Relaxed crystal structures

Mo3Bi (I4/mmm), relaxed in r2SCAN+rVV10:
{"group": "I4/mmm", "cell": {"a": 3.194, "c": 31.375}, "sites": [["Mo", "4e", 0, 0, 0.1301], ["Mo", "4e", 0, 0, 0.2266], ["Mo", "4e", 0, 0, 0.3256], ["Bi", "4e", 0, 0, 0.4342]]}

Mo3Bi (Pm-3n), relaxed in r2SCAN+rVV10:
{"group": "Pm-3n", "cell": {"a": 5.156}, "sites": [["Bi", "2a", 0, 0, 0], ["Mo", "6c", 0.25, 0, 0.5]]}

Mo3Bi (P-3m1), relaxed in r2SCAN+rVV10:
{"group": "P-3m1", "cell": {"a": 4.453, "c": 94.287}, "sites": [["Mo", "2d", "1/3", "2/3", 0.0048], ["Mo", "2c", 0, 0, 0.0144], ["Mo", "2d", "2/3", "1/3", 0.024], ["Mo", "2d", "1/3", "2/3", 0.0336], ["Mo", "2c", 0, 0, 0.0432], ["Mo", "2d", "2/3", "1/3", 0.0529], ["Mo", "2d", "1/3", "2/3", 0.0624], ["Mo", "2c", 0, 0, 0.0721], ["Mo", "2d", "2/3", "1/3", 0.0817], ["Mo", "2d", "1/3", "2/3", 0.0913], ["Mo", "2c", 0, 0, 0.1009], ["Mo", "2d", "2/3", "1/3", 0.1105], ["Mo", "2d", "1/3", "2/3", 0.1201], ["Mo", "2c", 0, 0, 0.1297], ["Mo", "2d", "2/3", "1/3", 0.1393], ["Mo", "2d", "1/3", "2/3", 0.1489], ["Mo", "2c", 0, 0, 0.1586], ["Mo", "2d", "2/3", "1/3", 0.1681], ["Mo", "2d", "1/3", "2/3", 0.1778], ["Mo", "2c", 0, 0, 0.1874], ["Mo", "2d", "2/3", "1/3", 0.197], ["Mo", "2d", "1/3", "2/3", 0.2065], ["Mo", "2c", 0, 0, 0.2161], ["Mo", "2d", "2/3", "1/3", 0.2258], ["Mo", "2d", "1/3", "2/3", 0.2355], ["Mo", "2c", 0, 0, 0.2451], ["Mo", "2d", "2/3", "1/3", 0.2548], ["Mo", "2d", "1/3", "2/3", 0.2638], ["Mo", "2c", 0, 0, 0.2739], ["Mo", "2d", "2/3", "1/3", 0.2822], ["Bi", "2d", "1/3", "2/3", 0.2961], ["Bi", "2d", "2/3", "1/3", 0.3169], ["Bi", "2c", 0, 0, 0.3397], ["Bi", "2d", "1/3", "2/3", 0.3584], ["Bi", "2d", "2/3", "1/3", 0.3829], ["Bi", "2c", 0, 0, 0.4008], ["Bi", "2d", "1/3", "2/3", 0.4262], ["Bi", "2d", "2/3", "1/3", 0.4438], ["Bi", "2c", 0, 0, 0.4696], ["Bi", "2d", "1/3", "2/3", 0.4871]]}

Mo3Bi (C2/m), relaxed in r2SCAN+rVV10:
{"group": "C2/m", "cell": {"a": 4.471, "b": 4.475, "c": 158.001, "beta": 89.26}, "sites": [["Mo", "4i", 0.2479, 0, 0.0049], ["Mo", "4i", 0.7436, 0, 0.0149], ["Mo", "4i", 0.2394, 0, 0.0248], ["Mo", "4i", 0.7351, 0, 0.0347], ["Mo", "4i", 0.2309, 0, 0.0446], ["Mo", "4i", 0.7266, 0, 0.0545], ["Mo", "4i", 0.2223, 0, 0.0644], ["Mo", "4i", 0.7181, 0, 0.0743], ["Mo", "4i", 0.2138, 0, 0.0842], ["Mo", "4i", 0.7095, 0, 0.0941], ["Mo", "4i", 0.2052, 0, 0.104], ["Mo", "4i", 0.7009, 0, 0.114], ["Mo", "4i", 0.1966, 0, 0.1239], ["Mo", "4i", 0.6923, 0, 0.1338], ["Mo", "4i", 0.1879, 0, 0.1437], ["Mo", "4i", 0.6836, 0, 0.1536], ["Mo", "4i", 0.1792, 0, 0.1635], ["Mo", "4i", 0.6748, 0, 0.1734], ["Mo", "4i", 0.1703, 0, 0.1833], ["Mo", "4i", 0.6659, 0, 0.1932], ["Mo", "4i", 0.1614, 0, 0.2032], ["Mo", "4i", 0.6569, 0, 0.213], ["Mo", "4i", 0.1524, 0, 0.223], ["Mo", "4i", 0.6479, 0, 0.2328], ["Mo", "4i", 0.1432, 0, 0.2428], ["Mo", "4i", 0.6387, 0, 0.2526], ["Mo", "4i", 0.1338, 0, 0.2628], ["Mo", "4i", 0.6293, 0, 0.2723], ["Mo", "4i", 0.1241, 0, 0.2826], ["Mo", "4i", 0.6199, 0, 0.2916], ["Bi", "4i", 0.1142, 0, 0.3044], ["Bi", "4i", 0.6023, 0, 0.3258], ["Bi", "4i", 0.5883, 0, 0.3453], ["Bi", "4i", 0.5693, 0, 0.3667], ["Bi", "4i", 0.5582, 0, 0.3869], ["Bi", "4i", 0.5464, 0, 0.4076], ["Bi", "4i", 0.5357, 0, 0.428], ["Bi", "4i", 0.5261, 0, 0.4487], ["Bi", "4i", 0.5165, 0, 0.4691], ["Bi", "4i", 0.5048, 0, 0.4898]]}

Mo3Bi (P2/m), relaxed in r2SCAN+rVV10:
{"group": "P2/m", "cell": {"a": 4.474, "b": 4.473, "c": 79.546, "beta": 90.87}, "sites": [["Mo", "2m", 0.2526, 0, 0.0098], ["Mo", "2n", 0.7526, 0.5, 0.0098], ["Mo", "2m", 0.7578, 0, 0.0296], ["Mo", "2n", 0.2578, 0.5, 0.0296], ["Mo", "2m", 0.2631, 0, 0.0492], ["Mo", "2n", 0.7631, 0.5, 0.0492], ["Mo", "2m", 0.7683, 0, 0.0689], ["Mo", "2n", 0.2683, 0.5, 0.0689], ["Mo", "2m", 0.2735, 0, 0.0885], ["Mo", "2n", 0.7735, 0.5, 0.0885], ["Mo", "2m", 0.7788, 0, 0.1083], ["Mo", "2n", 0.2788, 0.5, 0.1083], ["Mo", "2m", 0.2841, 0, 0.1278], ["Mo", "2n", 0.7841, 0.5, 0.1278], ["Mo", "2m", 0.7894, 0, 0.1477], ["Mo", "2n", 0.2894, 0.5, 0.1477], ["Mo", "2m", 0.2946, 0, 0.1672], ["Mo", "2n", 0.7946, 0.5, 0.1671], ["Mo", "2m", 0.7999, 0, 0.1871], ["Mo", "2n", 0.3, 0.5, 0.1871], ["Mo", "2m", 0.3052, 0, 0.2065], ["Mo", "2n", 0.8052, 0.5, 0.2064], ["Mo", "2m", 0.8106, 0, 0.2266], ["Mo", "2n", 0.3106, 0.5, 0.2266], ["Mo", "2m", 0.3156, 0, 0.2457], ["Mo", "2n", 0.8157, 0.5, 0.2456], ["Mo", "2m", 0.8213, 0, 0.266], ["Mo", "2n", 0.3211, 0.5, 0.266], ["Mo", "2m", 0.3266, 0, 0.2841], ["Mo", "2n", 0.8257, 0.5, 0.2837], ["Bi", "2m", 0.8342, 0, 0.3094], ["Bi", "2n", 0.3342, 0.5, 0.3094], ["Bi", "2m", 0.355, 0, 0.3552], ["Bi", "2n", 0.8318, 0.5, 0.3479], ["Bi", "2m", 0.3788, 0, 0.3928], ["Bi", "2n", 0.9018, 0.5, 0.3949], ["Bi", "2m", 0.4535, 0, 0.4387], ["Bi", "2n", 0.9303, 0.5, 0.4333], ["Bi", "2m", 0.4717, 0, 0.4764], ["Bi", "2n", 0.989, 0.5, 0.4811]]}

Mo3Bi (Pmma), relaxed in r2SCAN+rVV10:
{"group": "Pmma", "cell": {"a": 4.437, "b": 3.164, "c": 114.161}, "sites": [["Mo", "2e", 0.25, 0, 0.0097], ["Mo", "2f", 0.75, 0.5, 0.0097], ["Mo", "2e", 0.75, 0, 0.0292], ["Mo", "2f", 0.25, 0.5, 0.0292], ["Mo", "2e", 0.25, 0, 0.0486], ["Mo", "2f", 0.75, 0.5, 0.0486], ["Mo", "2e", 0.75, 0, 0.0681], ["Mo", "2f", 0.25, 0.5, 0.0681], ["Mo", "2e", 0.25, 0, 0.0875], ["Mo", "2f", 0.75, 0.5, 0.0875], ["Mo", "2e", 0.75, 0, 0.1069], ["Mo", "2f", 0.25, 0.5, 0.1069], ["Mo", "2e", 0.25, 0, 0.1264], ["Mo", "2f", 0.75, 0.5, 0.1264], ["Mo", "2e", 0.75, 0, 0.1458], ["Mo", "2f", 0.25, 0.5, 0.1458], ["Mo", "2e", 0.25, 0, 0.1653], ["Mo", "2f", 0.75, 0.5, 0.1653], ["Mo", "2e", 0.75, 0, 0.1847], ["Mo", "2f", 0.25, 0.5, 0.1847], ["Mo", "2e", 0.25, 0, 0.2042], ["Mo", "2f", 0.75, 0.5, 0.2042], ["Mo", "2e", 0.75, 0, 0.2236], ["Mo", "2f", 0.25, 0.5, 0.2236], ["Mo", "2e", 0.25, 0, 0.2431], ["Mo", "2f", 0.75, 0.5, 0.2431], ["Mo", "2e", 0.75, 0, 0.2623], ["Mo", "2f", 0.25, 0.5, 0.2627], ["Mo", "2e", 0.25, 0, 0.2819], ["Mo", "2f", 0.75, 0.5, 0.2812], ["Bi", "2e", 0.75, 0, 0.3021], ["Bi", "2e", 0.25, 0, 0.3254], ["Bi", "2e", 0.75, 0, 0.3445], ["Bi", "2e", 0.25, 0, 0.3667], ["Bi", "2e", 0.75, 0, 0.3864], ["Bi", "2e", 0.25, 0, 0.4075], ["Bi", "2e", 0.75, 0, 0.4279], ["Bi", "2e", 0.25, 0, 0.4484], ["Bi", "2e", 0.75, 0, 0.4694], ["Bi", "2e", 0.25, 0, 0.4894]]}

Mo3Bi (P4/nmm), relaxed in r2SCAN+rVV10:
{"group": "P4/nmm", "origin": 2, "cell": {"a": 3.165, "c": 141.341}, "sites": [["Mo", "2c", 0.25, 0.25, 0.0056], ["Mo", "2c", 0.75, 0.75, 0.0166], ["Mo", "2c", 0.25, 0.25, 0.0277], ["Mo", "2c", 0.75, 0.75, 0.0388], ["Mo", "2c", 0.25, 0.25, 0.0498], ["Mo", "2c", 0.75, 0.75, 0.0609], ["Mo", "2c", 0.25, 0.25, 0.072], ["Mo", "2c", 0.75, 0.75, 0.0831], ["Mo", "2c", 0.25, 0.25, 0.0941], ["Mo", "2c", 0.75, 0.75, 0.1052], ["Mo", "2c", 0.25, 0.25, 0.1163], ["Mo", "2c", 0.75, 0.75, 0.1274], ["Mo", "2c", 0.25, 0.25, 0.1384], ["Mo", "2c", 0.75, 0.75, 0.1495], ["Mo", "2c", 0.25, 0.25, 0.1606], ["Mo", "2c", 0.75, 0.75, 0.1717], ["Mo", "2c", 0.25, 0.25, 0.1827], ["Mo", "2c", 0.75, 0.75, 0.1939], ["Mo", "2c", 0.25, 0.25, 0.2048], ["Mo", "2c", 0.75, 0.75, 0.216], ["Mo", "2c", 0.25, 0.25, 0.2269], ["Mo", "2c", 0.75, 0.75, 0.2382], ["Mo", "2c", 0.25, 0.25, 0.2491], ["Mo", "2c", 0.75, 0.75, 0.2604], ["Mo", "2c", 0.25, 0.25, 0.2712], ["Mo", "2c", 0.75, 0.75, 0.2826], ["Mo", "2c", 0.25, 0.25, 0.2927], ["Bi", "2c", 0.75, 0.75, 0.307], ["Bi", "2c", 0.25, 0.25, 0.3307], ["Bi", "2c", 0.25, 0.25, 0.3523], ["Bi", "2c", 0.75, 0.75, 0.376], ["Bi", "2c", 0.75, 0.75, 0.3977], ["Bi", "2c", 0.25, 0.25, 0.4212], ["Bi", "2c", 0.25, 0.25, 0.4429], ["Bi", "2c", 0.75, 0.75, 0.4665], ["Bi", "2c", 0.75, 0.75, 0.4882]]}

Mo3Bi (I4/mmm), relaxed in r2SCAN+rVV10:
{"group": "I4/mmm", "cell": {"a": 3.166, "c": 188.694}, "sites": [["Mo", "4e", 0, 0, 0.1055], ["Mo", "4e", 0, 0, 0.1216], ["Mo", "4e", 0, 0, 0.1381], ["Mo", "4e", 0, 0, 0.1547], ["Mo", "4e", 0, 0, 0.1713], ["Mo", "4e", 0, 0, 0.1878], ["Mo", "4e", 0, 0, 0.2044], ["Mo", "4e", 0, 0, 0.221], ["Mo", "4e", 0, 0, 0.2376], ["Mo", "4e", 0, 0, 0.2541], ["Mo", "4e", 0, 0, 0.2707], ["Mo", "4e", 0, 0, 0.2873], ["Mo", "4e", 0, 0, 0.3039], ["Mo", "4e", 0, 0, 0.3205], ["Mo", "4e", 0, 0, 0.3371], ["Mo", "4e", 0, 0, 0.3537], ["Mo", "4e", 0, 0, 0.3704], ["Mo", "4e", 0, 0, 0.3869], ["Bi", "4e", 0, 0, 0.0085], ["Bi", "4e", 0, 0, 0.0259], ["Bi", "4e", 0, 0, 0.0427], ["Bi", "4e", 0, 0, 0.0607], ["Bi", "4e", 0, 0, 0.077], ["Bi", "4e", 0, 0, 0.4052]]}
